Relaxed surfaces of LaSrGeAlO6 (P4/nmm)

Miller indices refer to the conventional cell with roughly a = 5.4 Å, c = 7.6 Å. A slab's termination, or an adsorbate's site, needn't be the most stable one. Unless it was free, the lattice is the bulk crystal's, which may come from another functional.

A (111) slab (8 Al, 8 Ge, 8 La, 48 O and 8 Sr atoms), relaxed in r2SCAN:
80
Lattice="7.6 0 0 3.8 8.5054 0 0 0 29.2418" pbc="T T F"
O 9.996 8.421 7.129
Sr 7.427 1.856 7.791
O 4.924 6.581 7.923
Ge 9.281 7.973 8.587
O 5.917 3.546 8.729
O 1.741 3.591 8.739
O 7.562 7.524 8.661
Al 5.824 7.693 8.846
La 3.944 4.989 9.143
O 1.63 0.857 9.294
La 7.641 5.046 9.586
O 5.77 0.843 9.693
O 9.8 6.651 9.684
Ge 1.907 2.529 10.245
O 3.765 2.606 10.344
Al 5.673 2.583 10.303
O 5.639 6.87 10.442
O 7.616 2.61 10.523
O 5.666 4.333 11.19
Sr 7.599 0.019 11.253
Sr 3.795 0.073 11.277
O 9.493 4.284 11.33
O 7.641 5.969 11.923
O 1.97 1.676 11.994
O 3.78 5.942 12.143
Ge 5.674 5.999 12.084
O 5.621 1.873 12.16
Al 9.523 5.937 12.202
O 9.47 7.721 12.748
La 3.78 3.422 12.861
La 7.605 3.393 12.899
O 5.731 7.621 13.003
Al 1.9 0.84 13.75
Ge 5.696 0.847 13.737
O 7.589 0.927 13.702
O 5.785 5.005 13.705
O 3.807 0.9 13.854
O 9.423 5.178 13.866
O 1.875 2.614 14.505
Sr 3.83 6.816 14.627
Sr 7.57 6.816 14.615
O 5.725 2.513 14.736
O 3.793 4.226 15.388
O 9.577 8.454 15.375
O 1.815 0.122 15.537
O 7.611 4.199 15.54
Al 5.7 4.286 15.492
Ge 9.504 4.28 15.505
O 5.669 6.01 16.239
La 7.595 1.734 16.343
La 3.82 1.704 16.38
O 9.529 5.911 16.493
Al 9.477 7.695 17.04
O 1.979 3.254 17.082
O 7.62 7.69 17.099
O 5.63 3.451 17.248
Ge 5.726 7.633 17.158
O 3.759 7.663 17.319
O 5.707 0.842 17.912
Sr 3.805 5.054 17.965
Sr 7.601 5.108 17.988
O 1.934 0.794 18.052
O 7.584 2.517 18.718
O 5.761 6.761 18.799
Al 1.927 2.544 18.938
O 3.835 2.52 18.898
Ge 5.693 2.598 18.997
O 9.43 4.283 19.549
O 9.2 6.981 19.557
La 7.559 0.081 19.656
O 5.97 4.269 19.947
La 3.656 0.137 20.099
Al 5.576 5.939 20.396
O 5.859 1.535 20.503
O 1.683 1.58 20.513
O 3.838 6.108 20.581
Ge 9.719 5.659 20.654
O 6.476 7.051 21.319
Sr 7.773 3.27 21.451
O 9.004 5.211 22.112

A (111) slab (8 Al, 8 Ge, 8 La, 48 O and 8 Sr atoms), relaxed in r2SCAN with the first 40 atoms held:
80
Lattice="7.6 0 0 3.8 8.5054 0 0 0 30.1082" pbc="T T F"
O 3.793 7.605 12.04
O 7.607 7.605 12.04
O 1.9 3.46 12.102
O 5.7 3.466 12.089
Al 5.7 7.694 12.085
Ge 9.5 7.69 12.083
O 5.7 0.848 12.913
O 1.9 0.866 12.922
La 3.8 5.11 12.918
La 7.6 5.11 12.918
O 5.7 6.753 13.747
O 9.5 6.76 13.734
Ge 1.9 2.53 13.753
Al 5.7 2.526 13.751
O 3.793 2.614 13.795
O 7.607 2.614 13.795
Sr 3.8 0.008 14.618
Sr 7.6 0.008 14.618
O 5.7 4.264 14.619
O 9.5 4.258 14.616
O 3.807 5.908 15.44
O 7.593 5.908 15.44
O 1.9 1.769 15.489
O 5.7 1.762 15.502
Ge 5.7 5.992 15.482
Al 9.5 5.996 15.484
La 3.8 3.412 16.318
La 7.6 3.412 16.318
O 5.7 7.656 16.313
O 9.5 7.674 16.322
O 5.7 5.062 17.134
O 9.5 5.056 17.146
Al 1.9 0.828 17.151
Ge 5.7 0.832 17.153
O 3.807 0.917 17.195
O 7.593 0.917 17.195
O 1.9 2.566 18.019
O 5.7 2.56 18.016
Sr 3.8 6.816 18.017
Sr 7.6 6.816 18.017
O 3.257 0.452 8.139
O 9.501 7.596 8.216
O 7.748 0.702 8.484
Al 5.967 0.773 8.812
O 5.697 5.442 8.769
Ge 1.828 1.034 8.864
O 5.7 2.482 9.44
La 7.593 6.872 9.39
La 3.833 6.74 9.499
O 1.924 2.596 9.588
Ge 5.727 4.245 10.143
O 3.76 4.361 10.346
O 7.643 4.362 10.348
O 5.673 8.412 10.321
O 5.698 0.118 10.477
Al 1.893 4.147 10.47
O 9.511 5.983 11.021
Sr 3.894 1.781 11.222
Sr 7.538 1.774 11.291
O 5.685 5.928 11.312
O 1.885 0.12 18.837
O 7.598 4.247 18.85
O 5.726 0.093 18.917
Ge 1.912 4.239 18.887
O 3.803 4.239 18.853
Al 5.687 4.19 18.899
La 3.599 1.487 19.838
La 7.714 1.716 19.755
O 9.506 5.889 19.757
O 5.662 6.107 19.779
Al 9.531 7.53 20.333
O 1.89 3.37 20.542
O 5.74 3.355 20.599
O 3.572 7.697 20.86
O 7.961 7.788 20.952
Ge 5.422 7.516 21.058
O 1.846 0.732 21.319
Sr 3.913 4.877 21.32
Sr 7.451 5.175 21.307
O 5.58 6.365 22.366

A (001) slab (4 Al, 4 Ge, 4 La, 24 O and 4 Sr atoms), relaxed in r2SCAN with the first 20 atoms held:
40
Lattice="5.374 0 0 0 5.374 0 0 0 29.0036" pbc="T T F"
La 0 0 11.635
O 2.687 0 11.631
O 0 2.687 11.638
La 2.687 2.687 11.635
O 1.339 1.348 13.475
O 4.035 1.348 13.475
O 1.339 4.026 13.475
O 4.035 4.026 13.475
Al 2.687 0 13.574
Ge 0 2.687 13.57
Sr 0 0 15.439
O 2.687 0 15.45
O 0 2.687 15.429
Sr 2.687 2.687 15.439
Ge 2.687 0 17.309
Al 0 2.687 17.305
O 1.348 1.339 17.404
O 4.026 1.339 17.404
O 1.348 4.035 17.404
O 4.026 4.035 17.404
O 2.687 0 7.811
O 0 2.687 7.783
Sr 0 0 7.928
Sr 2.687 2.687 7.928
Al 0 2.687 9.634
Ge 2.687 0 9.671
O 1.348 1.339 9.788
O 4.026 1.339 9.788
O 1.348 4.035 9.788
O 4.026 4.035 9.788
O 2.687 0 19.246
O 0 2.687 19.223
La 0 0 19.285
La 2.687 2.687 19.285
Al 2.687 0 21.073
O 1.332 1.355 21.086
O 4.042 1.355 21.086
Ge 0 2.687 21.059
O 1.332 4.019 21.086
O 4.042 4.019 21.086

A (100) slab (4 Al, 4 Ge, 4 La, 24 O and 4 Sr atoms), relaxed in r2SCAN:
40
Lattice="5.374 0 0 0 7.6093 0 0 0 26.398" pbc="T T F"
O 4.19 1.817 8.056
O 1.099 5.816 8.146
Sr 0.011 3.812 8.967
La 0.016 7.566 9.044
O 2.701 3.81 9.119
O 2.736 7.587 9.25
Ge 2.902 1.945 9.263
Al 2.473 5.667 9.282
O 1.244 1.876 10.153
O 4.173 5.707 10.268
O 3.911 1.905 10.765
O 1.492 5.724 10.796
Al 0.022 1.943 11.847
Ge 5.349 5.666 11.831
O 0.001 7.608 11.787
La 2.694 0 11.858
O 0.02 3.81 11.884
Sr 2.693 3.806 11.882
O 1.501 1.818 12.998
O 3.893 5.781 13.009
O 4.168 1.828 13.389
O 1.186 5.792 13.4
La 5.367 0 14.54
O 2.667 3.799 14.514
Sr 5.368 3.804 14.516
O 2.686 0.002 14.611
Ge 2.712 1.943 14.567
Al 2.665 5.667 14.55
O 1.195 1.885 15.602
O 4.15 5.704 15.633
O 3.888 1.903 16.13
O 1.443 5.733 16.245
O 5.325 0.022 17.148
Al 0.214 1.943 17.116
Ge 5.159 5.664 17.135
O 5.36 3.799 17.279
La 2.671 0.043 17.354
Sr 2.676 3.797 17.431
O 1.588 1.793 18.252
O 3.871 5.792 18.342

A (310) slab (14 Al, 14 Ge, 14 La, 84 O and 14 Sr atoms), relaxed in r2SCAN:
140
Lattice="7.6093 0 0 0 16.9941 0 0 0 29.229" pbc="T T F"
O 6.104 0.121 7.54
Sr 3.573 15.476 7.671
O 1.52 16.88 7.69
O 5.514 14.23 8.359
O 1.785 14 8.603
O 1.807 5.447 8.822
La 7.592 15.53 8.764
O 3.794 0.787 8.881
Al 2.076 0.978 8.885
Ge 5.513 1.025 8.852
O 1.685 2.573 9.466
O 5.871 2.617 9.499
O 6.37 11.76 9.591
La 0.156 6.797 9.72
Sr 3.679 6.824 9.688
Ge 5.475 13.22 9.785
Al 2.136 13.23 10.112
Ge 1.922 4.25 10.184
O 6.088 0.092 10.292
O 3.819 4.271 10.295
O 1.78 8.461 10.322
O 5.699 8.538 10.337
O 3.837 12.758 10.28
O 1.589 0.087 10.384
Al 5.655 4.165 10.5
O 7.541 4.401 10.452
O 5.665 5.982 10.981
O 6.033 14.428 11.024
La 7.364 10.334 11.111
O 1.482 11.893 11.085
Sr 3.686 10.293 11.154
Sr 3.764 1.748 11.343
La 0.045 1.778 11.316
O 1.873 5.967 11.344
O 1.778 14.462 11.333
Al 5.716 16.147 11.891
O 3.816 16.206 11.87
O 1.874 3.403 11.995
O 7.562 7.576 12.043
Ge 5.644 7.708 12.014
Ge 1.946 16.157 12.006
O 5.719 3.445 12.147
Al 1.899 7.739 12.077
O 3.784 7.731 12.089
O 5.879 11.949 12.306
O 0.018 16.183 12.286
La 0 13.573 12.805
Sr 3.859 13.589 12.767
O 1.92 0.88 12.936
O 5.713 0.891 12.858
La 0.038 5.126 12.908
Sr 3.753 5.125 12.888
O 5.805 9.34 12.94
O 1.761 9.455 12.913
O 3.728 11.038 13.583
O 5.602 15.22 13.608
O 0.017 2.526 13.741
O 5.744 6.728 13.676
Ge 5.675 2.522 13.796
Al 1.952 2.582 13.792
O 3.815 2.597 13.826
O 1.806 6.906 13.814
Al 5.634 11.051 13.843
O 2.015 15.362 13.774
Ge 1.934 10.976 13.96
O 0.067 11.069 13.964
O 1.952 12.781 14.293
O 1.796 4.313 14.538
Sr 3.805 0.005 14.569
La 7.537 8.512 14.636
La 0.073 16.979 14.593
O 5.814 4.184 14.691
Sr 3.804 8.492 14.66
O 5.657 12.711 14.936
O 7.543 14.423 15.265
Ge 5.675 14.515 15.269
O 5.803 1.591 15.415
O 3.794 5.9 15.403
Al 5.657 5.915 15.437
Ge 1.935 5.975 15.433
Al 1.975 14.44 15.386
O 7.592 5.971 15.488
O 5.594 10.129 15.455
O 1.865 1.77 15.552
O 2.007 10.271 15.621
O 3.881 14.453 15.646
Sr 3.856 3.372 16.341
La 7.572 3.371 16.321
O 5.689 7.617 16.293
O 5.848 16.036 16.315
O 1.804 16.151 16.289
O 1.897 7.606 16.371
La 0 11.918 16.424
Sr 3.75 11.903 16.462
O 7.591 9.308 16.943
O 1.731 13.542 16.923
O 3.825 0.766 17.14
O 1.89 5.052 17.082
Ge 1.965 0.789 17.215
Al 5.711 0.758 17.152
O 0.047 0.921 17.186
O 5.736 5.094 17.234
Ge 5.664 9.334 17.223
Al 1.893 9.344 17.338
O 3.793 9.285 17.358
O 5.736 2.53 17.885
Sr 3.846 6.749 17.886
La 7.565 6.719 17.913
O 5.832 11.029 17.896
O 6.127 13.599 18.144
La 0.245 15.157 18.118
Sr 3.923 15.198 18.075
O 1.944 2.515 18.248
O 1.576 11.063 18.205
Al 1.955 4.332 18.729
O 0.068 4.096 18.777
O 6.02 8.41 18.845
O 5.829 0.036 18.907
O 3.791 4.226 18.934
O 1.521 8.405 18.937
O 3.773 12.733 18.949
O 1.91 16.953 18.892
Ge 5.688 4.247 19.045
Al 5.473 12.261 19.117
Ge 2.134 12.271 19.444
Sr 3.93 1.673 19.541
La 7.453 1.7 19.509
O 1.239 13.731 19.638
O 1.738 5.88 19.73
O 5.924 5.924 19.763
Al 5.533 7.519 20.344
O 3.815 7.71 20.347
O 5.802 3.05 20.407
Ge 2.096 7.472 20.377
La 0.018 9.961 20.465
O 5.825 11.491 20.626
O 2.096 11.262 20.87
O 6.089 8.611 21.539
Sr 4.036 10.015 21.558
O 1.506 8.376 21.689
